Relaxed structures from a DFT study of a free-standing (101) film of 4 cation layers cut from anatase (I41/amd) TiO2; bare

They can include metastable forms, forms that only their symmetry keeps from distorting, and reference structures, such as a clean host or a free molecule. Many lattices were held, and may come from another functional. Learned potentials proposed many of the starting structures, and made any amorphous part.

A film (16 O and 8 Ti atoms), relaxed in r2SCAN+rVV10:
24
Lattice="3.7747 0 0 1.8873 5.1251 0 0 0 26.8" pbc="T T F"
O 3.769 3.179 7.002
O 3.77 0.156 7.663
Ti 3.77 4.773 7.882
O 1.882 1.612 8.403
Ti 3.769 1.998 8.408
O 3.77 3.824 9.38
O 3.771 1.57 10.45
Ti 3.772 3.316 11.324
O 1.884 3.717 11.387
O 1.884 0.091 11.924
Ti 3.771 0.474 11.987
O 3.772 2.252 12.846
O 3.773 0.047 13.954
Ti 3.774 1.825 14.813
O 1.886 2.208 14.876
O 3.773 3.707 15.413
Ti 1.886 4.108 15.476
O 3.773 0.728 16.35
O 1.886 3.601 17.421
Ti 3.774 0.302 18.392
O 1.887 0.687 18.397
Ti 1.886 2.652 18.919
O 3.774 2.143 19.137
O 1.887 4.245 19.798
